Relaxed structures from a DFT study of an O vacancy holding one H in amorphous In-Ga-Zn oxide (In:Ga:Zn = 4:1:1)

They can include metastable forms and reference structures, such as a clean host or a free molecule. Learned potentials proposed many of the starting structures, and made any amorphous part.

A periodic cell (Ga12HIn48O101Zn12, charge +1), relaxed in HSE06:
174
Lattice="13.1745 0 0 0 13.1745 0 0 0 13.1745" pbc="T T T"
In 7.623 0.287 0.145
O 11.563 2.188 0.124
In 10.39 3.991 0.224
O 7.06 9.514 0.188
In 5.554 11.041 0.24
Zn 3.608 8.666 0.363
O 1.168 12.704 0.447
Ga 2.841 0.218 0.462
Ga 10.966 7.278 0.521
O 7.803 6.589 0.562
O 1.4 3.495 0.817
O 4.909 7.155 0.832
O 12.753 7.283 0.789
Ga 10.756 10.684 0.778
Ga 6.606 7.932 0.922
O 6.179 1.792 1.067
In 0.541 5.474 1.236
O 12.646 10.359 1.2
O 11.31 12.449 1.224
O 2.093 9.717 1.287
O 3.996 12.222 1.333
O 3.45 1.659 1.447
Zn 13.037 2.645 1.505
O 3.877 4.722 1.542
O 8.715 1.355 1.602
O 6.822 12.182 1.629
O 11.968 4.345 1.82
In 10.633 1.023 1.899
O 9.182 4.221 1.911
O 4.764 9.742 1.855
O 10.13 7.334 2.142
In 0.034 12.323 2.138
Zn 5.272 0.363 2.153
In 7.502 3 2.158
Ga 2.922 3.243 2.192
In 0.45 8.659 2.195
O 9.718 10.245 2.317
O 1.604 6.774 2.379
Ga 3.215 10.839 2.383
Zn 8.01 11.027 2.527
In 5.142 5.96 2.598
In 8.453 6.216 2.575
O 12.654 1.194 2.77
O 6.814 7.744 2.773
O 6.816 4.912 3.122
O 1.794 12.001 3.188
Ga 10.32 8.773 3.296
O 1.53 3.369 3.475
In 10.645 3.898 3.602
O 12.097 8.838 3.617
In 5.531 9.221 3.737
O 4.225 3.273 3.805
O 4.24 7.434 3.798
Ga 2.349 7.099 3.968
O 10.331 0.057 4.132
O 4.964 0.409 4.059
H 11.102 0.638 4.213
O 7.221 2.465 4.174
O 1.545 8.718 4.219
O 7.025 10.736 4.242
O 3.952 10.81 4.193
O 9.402 5.454 4.397
In 0.188 2.108 4.604
Ga 5.434 2.151 4.605
O 9.252 8.374 4.706
In 2.814 12.854 4.809
O 12.214 3.788 5.027
In 8.963 1.54 5.209
In 2.728 3.794 5.156
O 2.763 5.84 5.184
In 7.709 4.696 5.343
Zn 2.491 9.944 5.329
Zn 12.712 8.595 5.415
In 5.915 12.162 5.437
O 2.06 1.511 5.572
O 12.718 0.42 5.712
O 6.086 8.447 5.713
In 4.693 6.754 5.759
In 8.027 9.591 5.833
In 11.084 12.192 5.896
O 7.385 0.364 6.111
O 5.875 5.163 6.111
Zn 9.784 7.04 6.109
O 1.708 11.581 6.239
O 11.89 10.351 6.257
O 5.241 2.345 6.421
Zn 12.198 5.141 6.372
O 11.741 7.099 6.398
O 9.34 11.114 6.541
O 4.228 12.916 6.484
O 8.437 3.105 6.566
O 9.988 0.548 6.908
O 0.984 8.626 6.931
O 3.722 9.793 6.904
O 8.512 5.844 7.091
O 6.663 10.869 7.147
O 2.766 3.675 7.176
Ga 0.446 0.576 7.337
In 3.511 1.77 7.443
O 3.689 7.174 7.447
O 9.039 8.577 7.489
In 6.891 2.107 7.611
O 0.575 5.449 7.585
In 0.3 10.541 7.591
In 5.553 9.123 7.702
In 3.221 11.699 7.787
In 8.202 12.416 7.765
Zn 6.223 5.433 8.014
Ga 2.621 8.593 8.037
O 12.742 2.022 8.132
O 11.288 4.74 8.147
In 12.934 7.315 8.236
In 10.316 10.069 8.211
O 2.045 0.449 8.285
In 9.285 4.323 8.286
In 2.615 5.459 8.296
O 12.657 12.4 8.289
In 10.933 1.086 8.644
O 6.453 7.365 8.565
O 12.164 9.341 8.847
O 2.01 10.256 8.864
O 7.086 0.562 8.992
O 6.929 3.76 8.957
In 13.036 3.915 8.958
O 9.51 2.466 9.233
O 4.54 5.354 9.208
O 1.771 7.342 9.201
In 8.479 7.524 9.176
O 9.746 11.956 9.187
O 4.182 1.849 9.46
O 4.433 9.026 9.492
O 4.083 12.176 9.659
O 1.642 4.389 9.899
O 9.201 5.729 9.998
O 9.733 9.114 10.171
Zn 12.982 12.214 10.22
In 5.141 3.687 10.296
In 5.198 7.21 10.335
In 2.475 0.621 10.4
O 12.398 6.984 10.354
In 5.546 0.295 10.461
O 11.635 0.597 10.595
In 3.233 10.452 10.563
Zn 11.093 5.561 10.702
In 8.216 2.352 10.8
O 12.064 3.76 10.935
In 11.831 9.024 10.953
O 1.572 11.933 11.001
O 7.465 7.761 11.085
In 1.378 7.173 11.212
In 10.142 12.311 11.228
O 6.212 2.146 11.347
O 0.95 1.808 11.361
O 5.861 5.476 11.539
O 11.952 11.115 11.473
Ga 12.277 2.027 11.562
O 0.727 9.08 11.629
O 3.526 7.363 11.711
O 8.965 0.729 11.821
In 1.722 3.68 11.833
In 7.966 5.748 11.854
O 3.817 3.661 12.005
In 8.634 9.303 12.001
O 6.367 12.37 12.014
O 3.72 0.678 12.074
O 8.665 3.801 12.204
O 3.944 10.204 12.394
O 1.629 5.664 12.577
O 10.471 5.907 12.587
In 0.825 10.799 12.739
In 4.015 5.621 12.794
O 9.326 11.191 12.764
O 10.607 8.894 12.85
Zn 4.772 2.216 12.956

A periodic cell (Ga12HIn48O101Zn12, charge +1), relaxed in r2SCAN:
174
Lattice="13.1745 0 0 0 13.1745 0 0 0 13.1745" pbc="T T T"
In 7.665 0.333 0.115
O 11.519 2.055 0.103
In 10.32 3.81 0.165
In 5.576 11.07 0.22
Zn 3.654 8.652 0.305
Ga 2.846 0.178 0.429
O 7.116 9.57 0.404
O 7.934 6.77 0.537
Ga 11.027 7.173 0.51
O 1.14 12.729 0.458
O 1.309 3.386 0.686
O 12.834 7.303 0.673
Ga 10.761 10.571 0.813
O 4.937 7.012 0.935
Ga 6.543 7.928 1.002
O 6.207 1.793 1.069
In 0.656 5.469 1.094
O 2.128 9.729 1.216
O 12.66 10.286 1.166
O 4.009 12.194 1.326
O 8.858 1.525 1.448
O 3.46 1.608 1.437
Zn 12.937 2.565 1.385
O 3.596 4.689 1.446
O 11.256 12.305 1.432
O 12.065 4.404 1.599
O 6.877 12.208 1.617
O 4.749 9.679 1.861
Ga 2.727 3.161 1.996
O 9.345 4.235 2.009
Zn 5.311 0.345 2.139
In 7.568 3.054 2.085
In 10.537 0.817 2.222
In 0.518 8.639 2.167
In 0.036 12.284 2.159
O 10.4 7.002 2.297
O 9.693 10.011 2.272
Zn 7.904 10.739 2.345
O 1.558 6.725 2.414
Ga 3.236 10.8 2.378
In 8.37 6.316 2.583
O 12.603 1.193 2.729
In 4.927 5.585 2.678
O 7.009 7.938 2.806
O 6.826 4.906 2.912
O 1.796 11.942 3.175
In 10.946 4.862 3.293
Ga 10.386 8.659 3.322
O 1.507 3.342 3.387
O 12.17 8.76 3.637
O 4.375 3.491 3.74
In 5.515 9.155 3.748
O 4.331 7.298 3.762
Ga 2.412 7.101 3.945
O 4.961 0.501 4.023
O 1.754 8.791 4.054
O 10.044 0.274 4.182
O 7.307 2.523 4.151
O 7.003 10.699 4.184
O 4.022 10.894 4.205
O 9.321 5.581 4.431
In 0.104 2.112 4.523
Ga 5.476 2.229 4.548
O 12.115 3.863 4.672
O 9.299 8.369 4.73
In 2.766 12.873 4.785
In 2.736 3.75 5.054
O 2.76 5.804 5.147
In 8.766 1.39 5.336
Zn 2.483 9.976 5.307
O 2.051 1.571 5.439
In 7.785 4.616 5.42
In 5.801 12.095 5.352
Zn 12.614 8.544 5.471
O 12.684 0.48 5.727
O 6.073 8.406 5.719
In 10.981 12.311 5.746
In 4.728 6.679 5.767
In 7.991 9.596 5.788
O 5.94 5.112 6.14
O 7.187 0.307 6.186
Zn 9.704 7.048 6.161
O 11.783 10.424 6.196
O 1.656 11.576 6.187
Zn 12.11 5.02 6.272
O 11.658 6.992 6.348
O 5.204 2.387 6.353
O 9.262 11.15 6.484
O 4.16 12.928 6.466
O 8.4 3.007 6.619
H 10.84 4.052 6.851
O 0.876 8.57 6.853
O 3.664 9.781 6.864
O 9.883 0.519 6.981
O 2.778 3.658 7.085
O 6.59 10.84 7.14
O 8.499 5.804 7.176
Ga 0.339 0.592 7.386
In 3.472 1.745 7.374
O 0.489 5.294 7.43
O 3.611 7.158 7.37
O 8.996 8.581 7.488
In 0.224 10.522 7.518
In 6.77 2.104 7.647
In 5.479 9.104 7.692
In 3.164 11.68 7.784
In 8.1 12.363 7.793
Ga 2.536 8.561 8.003
Zn 6.334 5.407 8.063
In 10.292 10.109 8.117
O 1.98 0.46 8.237
O 12.62 2.047 8.16
In 2.6 5.426 8.19
In 9.611 4.444 8.297
In 12.795 7.153 8.268
O 12.592 12.381 8.299
O 6.423 7.375 8.552
In 10.836 1.028 8.71
O 12.081 9.251 8.787
O 1.9 10.244 8.784
O 11.471 5.39 8.937
O 6.89 3.686 9.043
In 13.021 3.917 8.984
O 7.136 0.597 9.057
O 1.66 7.249 9.122
O 4.544 5.358 9.16
In 8.427 7.575 9.23
O 9.723 11.953 9.19
O 4.203 1.79 9.383
O 9.71 2.655 9.378
O 4.237 8.937 9.417
O 4.03 12.107 9.668
O 1.729 4.272 9.759
O 9.043 5.756 10.061
O 9.656 9.154 10.217
Zn 12.992 12.199 10.206
In 5.063 3.655 10.268
In 5.183 7.218 10.329
In 2.514 0.58 10.36
In 5.537 0.223 10.469
O 11.638 0.522 10.623
In 3.052 10.329 10.6
In 8.136 2.421 10.71
O 12.496 7.17 10.679
Zn 11.179 5.648 10.822
In 11.726 9.063 10.924
O 1.551 11.964 10.997
O 12.333 3.725 11.102
O 7.318 7.834 11.122
In 1.42 7.248 11.207
In 10.103 12.289 11.245
O 0.997 1.684 11.349
O 6.157 2.102 11.358
O 5.832 5.442 11.54
O 1.245 9.274 11.477
O 11.985 11.057 11.496
Ga 12.332 1.934 11.59
O 8.944 0.768 11.723
In 1.641 3.64 11.714
O 3.567 7.383 11.751
In 7.918 5.755 11.886
O 3.768 3.595 11.982
O 6.469 12.327 11.979
O 3.773 0.608 12.063
In 8.574 9.265 12.092
O 8.491 3.753 12.324
O 4.131 10.126 12.303
O 1.699 5.631 12.465
O 10.451 5.802 12.609
In 4.015 5.583 12.75
In 0.822 10.817 12.741
O 9.36 11.171 12.812
Zn 4.798 2.184 12.922
O 10.563 8.804 12.914

A periodic cell (Ga12HIn48O101Zn12, charge +1), relaxed in HSE06:
174
Lattice="13.1745 0 0 0 13.1745 0 0 0 13.1745" pbc="T T T"
O 11.513 2.103 0.029
In 7.675 0.318 0.102
In 10.293 3.81 0.163
In 5.604 11.063 0.227
Zn 3.637 8.677 0.297
Ga 2.861 0.164 0.423
O 7.133 9.562 0.436
O 1.16 12.702 0.444
O 7.965 6.817 0.488
Ga 11.008 7.174 0.533
O 1.257 3.402 0.653
O 12.807 7.311 0.72
Ga 10.754 10.567 0.82
O 4.931 7.008 0.934
Ga 6.535 7.915 1.008
O 6.222 1.746 1.05
In 0.641 5.493 1.076
O 12.672 10.3 1.115
O 2.157 9.694 1.32
O 4.026 12.196 1.327
O 8.885 1.497 1.429
O 3.439 1.626 1.397
Zn 12.88 2.584 1.362
O 3.542 4.699 1.451
O 11.259 12.28 1.503
O 12.068 4.427 1.618
O 6.907 12.198 1.605
Ga 2.661 3.16 1.928
O 4.796 9.694 1.864
O 9.354 4.189 2.002
In 7.571 3.004 2.078
In 0.053 12.287 2.136
Zn 5.353 0.315 2.153
In 0.507 8.645 2.161
In 10.509 0.772 2.284
O 10.362 6.991 2.308
O 9.688 10.002 2.273
O 1.544 6.732 2.407
Zn 7.894 10.716 2.353
Ga 3.262 10.807 2.381
In 8.343 6.252 2.524
O 6.783 4.866 2.632
O 12.575 1.205 2.71
In 4.903 5.559 2.667
O 7 7.878 2.809
O 1.794 11.977 3.169
In 10.922 4.845 3.285
Ga 10.366 8.648 3.328
O 1.522 3.307 3.382
O 12.151 8.792 3.608
In 5.521 9.121 3.737
O 4.435 3.516 3.782
O 4.313 7.28 3.756
Ga 2.397 7.057 3.941
O 4.992 0.495 4.03
O 7.327 2.499 4.134
O 10.041 0.297 4.237
O 1.614 8.679 4.21
O 6.966 10.687 4.189
O 3.983 10.846 4.198
O 9.272 5.555 4.373
In 0.099 2.112 4.498
Ga 5.513 2.227 4.562
O 12.086 3.847 4.665
O 9.299 8.398 4.755
In 2.731 12.857 4.806
In 2.766 3.71 5.031
O 2.786 5.757 5.119
Zn 2.502 9.945 5.306
In 8.735 1.385 5.358
O 2.037 1.561 5.432
Zn 12.803 8.463 5.371
In 5.796 12.099 5.363
In 7.891 4.676 5.579
O 12.673 0.515 5.729
O 6.048 8.399 5.712
In 4.723 6.661 5.756
In 7.97 9.611 5.786
In 10.979 12.344 5.79
O 7.184 0.289 6.203
Zn 12.137 5.015 6.243
O 6.008 5.161 6.163
Zn 9.781 7.141 6.19
O 11.76 10.473 6.249
O 1.647 11.546 6.185
O 11.727 6.984 6.285
O 5.222 2.355 6.37
O 9.23 11.18 6.444
O 4.136 12.9 6.451
O 8.401 2.985 6.641
O 0.871 8.564 6.918
O 3.657 9.774 6.886
O 9.873 0.526 7.03
H 10.909 4.032 6.992
O 2.814 3.655 7.059
O 6.576 10.823 7.138
O 8.649 5.854 7.195
O 3.589 7.138 7.345
Ga 0.341 0.601 7.378
In 3.479 1.745 7.377
O 0.509 5.296 7.413
O 8.977 8.62 7.502
In 0.221 10.507 7.528
In 6.777 2.106 7.669
In 5.471 9.093 7.682
In 3.143 11.671 7.785
In 8.087 12.343 7.805
Ga 2.56 8.557 8.049
In 10.313 10.127 8.028
Zn 6.232 5.394 8.113
O 1.985 0.467 8.219
O 12.647 2.072 8.161
In 2.606 5.414 8.179
In 12.827 7.179 8.231
O 12.606 12.384 8.268
In 9.697 4.559 8.413
O 6.405 7.37 8.55
In 10.834 1.167 8.686
O 12.037 9.22 8.788
O 1.897 10.245 8.803
O 7.115 0.582 9.049
In 13.052 3.95 8.951
O 11.551 5.505 9.001
O 6.836 3.682 9.052
O 1.658 7.234 9.138
O 4.51 5.36 9.195
In 8.391 7.611 9.24
O 9.663 11.843 9.181
O 4.179 1.786 9.389
O 9.687 2.728 9.408
O 4.221 8.923 9.404
O 1.756 4.236 9.728
O 4.033 12.108 9.654
O 9.002 5.806 10.066
Zn 12.969 12.225 10.162
In 2.506 0.592 10.348
In 5.031 3.647 10.283
O 9.588 9.117 10.268
In 5.189 7.236 10.356
In 5.531 0.221 10.472
O 11.595 0.549 10.572
In 3.098 10.359 10.612
In 8.114 2.436 10.725
O 12.546 7.258 10.804
Zn 11.362 5.664 10.914
In 11.605 9.056 10.903
O 12.364 3.743 11.034
O 1.529 11.992 10.959
O 7.253 7.85 11.12
In 1.455 7.297 11.216
In 10.068 12.283 11.186
O 0.99 1.703 11.323
O 6.141 2.102 11.344
O 11.989 11.04 11.435
Ga 12.33 1.955 11.539
O 5.819 5.431 11.543
O 1.461 9.303 11.591
O 8.913 0.753 11.685
In 1.639 3.658 11.691
O 3.583 7.357 11.755
In 7.884 5.76 11.87
O 3.761 0.592 12.046
O 3.755 3.599 11.996
O 6.456 12.337 11.984
In 8.553 9.234 12.129
O 8.487 3.775 12.304
O 4.215 10.105 12.285
O 1.672 5.642 12.444
O 10.498 5.782 12.627
In 0.747 10.854 12.661
In 4.016 5.58 12.76
O 9.396 11.169 12.78
Zn 4.792 2.162 12.923
O 10.541 8.798 12.935
